Relaxed point defects in CuCd2GaSe4 (I-42m)

Each is one defect in a periodic cell, named by the atoms that it adds and removes. Nearby atoms may have rearranged, and its site needn't be the most stable one. Unless it was free, the lattice is the bulk crystal's, which may come from another functional.

One interstitial Cd atom (Cd13Cu6Ga6Se24, charge +2), relaxed in r2SCAN+rVV10:
49
Lattice="2.9007 -8.702 -5.893 2.9007 8.702 -5.893 8.702 -2.9007 5.893" pbc="T T T"
Cd 6.037 -2.885 -8.769
Cd 8.682 -0.038 -8.8
Cd 5.774 2.933 -8.809
Se 10.118 -1.523 -7.171
Se 4.444 -1.381 -7.155
Se 7.253 1.466 -7.198
Se 4.308 4.352 -7.166
Se 7.267 -4.423 -7.1
Ga 5.722 -5.853 -5.886
Cu 8.599 -2.844 -5.889
Cu 2.98 2.819 -5.906
Cu 8.674 2.904 -5.893
Ga 5.791 5.778 -5.879
Ga 11.478 -0.105 -5.783
Ga 5.897 0.107 -5.767
Se 7.169 -7.335 -4.64
Se 4.276 -4.372 -4.645
Se 10.171 -4.34 -4.566
Se 13.082 -1.446 -4.604
Se 10.11 1.447 -4.583
Se 7.222 4.326 -4.584
Se 4.353 7.266 -4.615
Se 7.227 -1.444 -4.515
Se 4.344 1.429 -4.517
Cd 8.461 -5.831 -3.008
Cd 5.705 -2.938 -2.978
Cd 2.859 -0.097 -2.976
Cd 8.673 5.769 -2.96
Cd 11.644 -2.69 -2.861
Cd 8.693 0.018 -2.906
Cd 5.803 2.909 -2.92
Cd 11.603 -5.806 -2.833
Se 9.996 -7.404 -1.385
Se 7.183 -4.359 -1.324
Se 4.308 -1.493 -1.315
Se 1.436 1.381 -1.323
Se 7.211 1.428 -1.273
Se 10.168 4.347 -1.338
Se 10.106 -1.416 -1.227
Cu 11.523 -5.892 -0.143
Ga 8.705 2.896 -0.127
Ga 8.665 -2.961 -0.026
Cu 5.741 -0.047 -0.038
Cu 11.582 5.775 -0.019
Se 10.138 -4.41 1.222
Se 7.177 -1.522 1.225
Se 10.159 1.459 1.332
Cd 8.719 -5.823 2.915
Cd 8.659 -0.245 2.888

One interstitial Cd atom (Cd13Cu6Ga6Se24), relaxed in r2SCAN+rVV10:
49
Lattice="2.9007 -8.702 -5.893 2.9007 8.702 -5.893 8.702 -2.9007 5.893" pbc="T T T"
Cd 5.785 -2.859 -8.939
Cd 8.642 -0.041 -8.801
Se 7.2 -4.305 -7.288
Se 4.371 -1.438 -7.243
Se 7.243 1.452 -7.176
Se 4.349 4.347 -7.195
Se 10.023 -1.573 -6.976
Ga 5.643 -5.677 -6.03
Cu 2.997 -2.809 -5.854
Ga 5.787 -0.007 -5.896
Cu 8.696 2.89 -5.869
Cu 8.55 -3.033 -5.765
Ga 11.591 0.001 -5.842
Se 7.03 -7.112 -4.72
Se 4.352 7.285 -4.653
Se 10.162 -4.411 -4.599
Se 4.315 -4.295 -4.572
Se 13.092 -1.441 -4.616
Se 4.332 1.436 -4.606
Se 10.133 1.447 -4.562
Se 7.228 4.338 -4.59
Se 7.187 -1.455 -4.548
Cd 8.639 -8.763 -3.099
Cd 8.675 -5.821 -3.008
Cd 11.643 -2.92 -3.031
Cd 5.774 2.876 -2.95
Cd 2.909 -5.795 -2.946
Cd 5.795 -2.926 -2.887
Cd 2.907 0.009 -2.926
Cd 8.683 -0.03 -2.932
Cd 8.663 5.754 -2.924
Se 10.22 -1.486 -1.393
Se 1.36 1.479 -1.4
Se 7.261 -4.448 -1.337
Se 4.353 -1.44 -1.275
Se 7.212 1.416 -1.298
Se 10.148 4.329 -1.316
Se 10.222 -7.172 -1.195
Ga 8.84 -3.037 -0.125
Ga 2.902 -2.902 -0.012
Cu 11.603 -0.035 -0.039
Ga 8.687 2.868 -0.05
Cu 5.784 0.004 0.078
Se 7.388 -1.653 1.165
Se 10.153 1.439 1.237
Se 10.215 -4.384 1.318
Cd 8.68 0.02 2.846
Cd 8.719 -5.804 2.932
Cu 8.693 -2.884 5.832

One interstitial Cd atom (Cd13Cu6Ga6Se24, charge -2), relaxed in r2SCAN+rVV10:
49
Lattice="2.9007 -8.702 -5.893 2.9007 8.702 -5.893 8.702 -2.9007 5.893" pbc="T T T"
Cd 5.924 -2.953 -8.716
Se 10.202 -1.355 -7.288
Se 4.374 4.336 -7.343
Se 4.36 -1.497 -7.151
Se 7.198 1.399 -7.175
Se 7.331 -4.397 -7.095
Cu 8.662 -2.648 -6.062
Cu 3.062 2.775 -6.148
Ga 5.763 -5.84 -5.924
Cu 2.905 -2.924 -5.862
Cu 8.624 2.841 -5.863
Ga 5.751 5.747 -5.935
Ga 5.754 -0.059 -5.813
Ga 11.596 0.016 -5.817
Ga 12.559 -4.968 -4.725
Se 4.26 1.376 -4.659
Se 7.216 -7.25 -4.604
Se 4.376 -4.364 -4.584
Se 7.207 -1.505 -4.617
Se 12.997 -1.496 -4.555
Se 10.09 1.426 -4.557
Se 7.194 4.345 -4.609
Se 4.361 7.215 -4.608
Se 9.81 -3.969 -4.522
Cd 5.624 2.928 -3.07
Cd 5.755 -8.668 -2.979
Cd 2.941 -5.87 -3.008
Cd 8.666 -0.09 -2.966
Cd 8.708 5.771 -2.964
Cd 8.769 -5.789 -2.938
Cd 5.828 -2.936 -2.913
Cd 11.534 -2.948 -2.863
Cd 2.81 0.055 -2.905
Se 6.953 1.253 -1.633
Se 10.055 4.274 -1.363
Se 7.196 -4.443 -1.265
Se 4.262 -1.512 -1.347
Se 10.076 -1.474 -1.275
Se 1.322 1.436 -1.256
Se 10.135 -7.274 -1.191
Ga 8.637 -2.955 0.004
Cu 5.71 -0.059 -0.044
Cu 11.464 5.67 -0.011
Cd 7.666 1.877 0.849
Se 10.141 -4.345 1.295
Se 7.229 -1.48 1.277
Se 10.701 1.11 1.424
Cd 8.644 -5.762 2.919
Cd 8.731 0.127 2.877

One interstitial Cd atom (Cd13Cu6Ga6Se24, charge -1, atomic moments summing to 0.7 μB), relaxed in r2SCAN+rVV10:
49
Lattice="2.9007 -8.702 -5.893 2.9007 8.702 -5.893 8.702 -2.9007 5.893" pbc="T T T"
Cd 5.776 -2.88 -8.927
Cd 5.771 2.863 -8.892
Cd 8.601 -0.117 -8.819
Se 7.076 -4.433 -7.28
Se 4.471 -1.333 -7.261
Se 7.29 1.498 -7.213
Se 4.344 4.335 -7.241
Se 9.769 -1.791 -7.103
Ga 5.578 -5.779 -5.954
Cu 2.93 2.851 -5.952
Ga 5.87 0.06 -5.897
Ga 5.777 5.781 -5.927
Cu 8.382 -3.137 -5.783
Cu 3.164 -2.652 -5.807
Se 13.037 -1.422 -4.688
Se 4.302 7.256 -4.698
Se 7.051 -7.131 -4.612
Se 10.153 -4.375 -4.64
Se 4.354 1.44 -4.597
Se 10.143 1.404 -4.619
Se 7.208 4.303 -4.638
Se 4.335 -4.281 -4.524
Se 7.188 -1.448 -4.524
Cd 11.648 -2.895 -3.055
Cd 8.805 -5.81 -2.954
Cd 8.666 -8.734 -2.903
Cd 2.94 0.019 -2.888
Cd 8.708 0.001 -2.933
Cd 5.787 2.882 -2.929
Cd 8.559 5.746 -2.929
Cd 5.814 -2.92 -2.839
Se 10.212 -1.492 -1.379
Se 1.317 1.426 -1.386
Se 10.11 4.303 -1.381
Se 7.313 -4.43 -1.32
Se 7.187 1.39 -1.268
Se 10.512 -6.932 -1.237
Se 4.372 -1.431 -1.223
Ga 8.683 -8.685 -0.22
Ga 8.832 -3.005 -0.058
Ga 8.673 2.873 -0.063
Cu 11.509 5.778 -0.076
Cu 5.843 -5.803 0.017
Cu 5.778 0.01 0.206
Se 10.173 1.445 1.19
Se 7.368 -1.617 1.257
Se 10.247 -4.363 1.354
Cd 8.695 -5.843 2.871
Cd 8.716 0.108 2.883

One interstitial Cd atom (Cd33Cu16Ga16Se64, charge +1, atomic moments summing to 0.7 μB), relaxed in r2SCAN+rVV10:
129
Lattice="11.6026 11.6026 0 -11.6026 11.6026 0 0 11.6026 11.7861" pbc="T T T"
Ga 8.699 14.502 -0.001
Cu 5.801 17.4 0.007
Ga 2.902 20.301 0.001
Cu -5.806 17.404 0.131
Se 1.432 4.342 1.287
Se -1.448 7.254 1.3
Se 4.199 7.398 1.266
Se -4.341 10.147 1.306
Se 1.398 10.213 1.305
Se 7.266 10.173 1.282
Se -7.258 13.024 1.277
Se -1.387 12.998 1.301
Se 4.357 13.059 1.295
Se 10.158 13.051 1.285
Se -4.198 15.799 1.28
Se 1.465 15.954 1.301
Se 7.26 15.954 1.302
Se -1.418 18.867 1.271
Se 4.359 18.855 1.296
Se 1.456 21.756 1.29
Cd -5.81 17.401 2.831
Cd -2.909 5.822 2.946
Cd -5.799 8.704 2.947
Cd -0.027 8.734 2.94
Cd 5.771 8.858 2.947
Cd -2.876 11.591 2.941
Cd 2.888 11.641 2.936
Cd 8.699 11.643 2.941
Cd 0.024 14.501 2.936
Cd 5.79 14.529 2.943
Cd 11.568 14.517 2.944
Cd -2.738 17.394 2.947
Cd 2.916 17.413 2.945
Cd 0.021 20.316 2.941
Cd 2.901 23.191 2.947
Cd 2.747 5.837 2.958
Cd -5.781 14.345 2.956
Se 1.402 7.289 4.629
Se -1.464 10.145 4.62
Se 4.304 10.185 4.624
Se -4.318 13.01 4.629
Se 1.448 13.057 4.61
Se 7.237 13.065 4.59
Se -1.424 15.912 4.625
Se 4.342 15.953 4.602
Se 10.13 15.956 4.598
Se 1.451 18.85 4.589
Se 7.245 18.856 4.6
Se 4.344 21.741 4.597
Se -1.448 21.769 4.561
Se 1.428 24.645 4.561
Se -7.282 15.914 4.663
Se -4.325 18.872 4.651
Cu 2.885 8.716 5.918
Ga -0.001 11.6 5.895
Ga 5.788 11.635 5.899
Cu -2.886 14.487 5.92
Cu 2.904 14.507 5.907
Cu 8.692 14.504 5.899
Ga 0.03 17.393 5.901
Ga 5.8 17.402 5.895
Ga 11.561 17.409 5.904
Cu 2.903 20.292 5.9
Cu 8.695 20.296 5.911
Cu -2.842 20.369 5.922
Ga -0.002 23.203 5.882
Ga 5.805 23.164 5.904
Cu 2.828 26.036 5.94
Ga -5.798 17.399 6.036
Se 1.449 10.163 7.21
Se -1.434 13.045 7.214
Se 4.36 13.075 7.219
Se -4.321 15.929 7.235
Se 1.477 15.959 7.213
Se 7.255 15.956 7.195
Se -1.467 18.827 7.163
Se -7.266 18.875 7.232
Se 4.36 18.851 7.201
Se 10.136 18.85 7.225
Se -4.375 21.741 7.164
Se 7.251 21.732 7.218
Se 1.45 21.757 7.172
Se -1.443 24.651 7.178
Se 4.382 24.665 7.173
Se 1.459 27.582 7.174
Cd -0.003 8.716 8.843
Cd -2.909 11.613 8.84
Cd 2.896 11.624 8.845
Cd 0.008 14.521 8.844
Cd -0.042 20.319 8.779
Cd -2.904 23.181 8.789
Cd 2.888 23.249 8.789
Cd 0.028 26.109 8.797
Cd 5.809 14.541 8.864
Cd -2.887 17.424 8.874
Cd 2.915 17.425 8.865
Cd 8.671 17.41 8.867
Cd -5.794 20.333 8.871
Cd 5.792 20.296 8.868
Cd 5.795 26.1 8.87
Cd 2.881 29.013 8.867
Se 1.385 18.866 10.435
Se 4.33 21.805 10.438
Se -4.352 24.609 10.443
Se -1.416 27.549 10.444
Se 1.444 13.059 10.494
Se -1.451 15.948 10.493
Se 4.363 15.977 10.536
Se 7.218 18.832 10.54
Se -4.361 18.855 10.499
Se -1.466 21.748 10.458
Se -7.267 21.762 10.49
Se 10.137 21.752 10.485
Se 7.248 24.647 10.495
Se 1.447 24.661 10.466
Se 4.343 27.558 10.491
Se 1.437 30.466 10.492
Ga 2.762 20.431 11.669
Cu -0.004 23.201 11.732
Ga -2.776 25.972 11.675
Cu -0.003 11.599 11.778
Ga 2.901 14.506 11.784
Cu -0.011 17.419 11.779
Ga -2.896 20.307 11.783
Ga 8.695 20.3 11.778
Cu -5.784 23.187 11.779
Cu 5.785 23.213 11.777
Ga 2.896 26.099 11.78
Cu 0.018 28.99 11.776
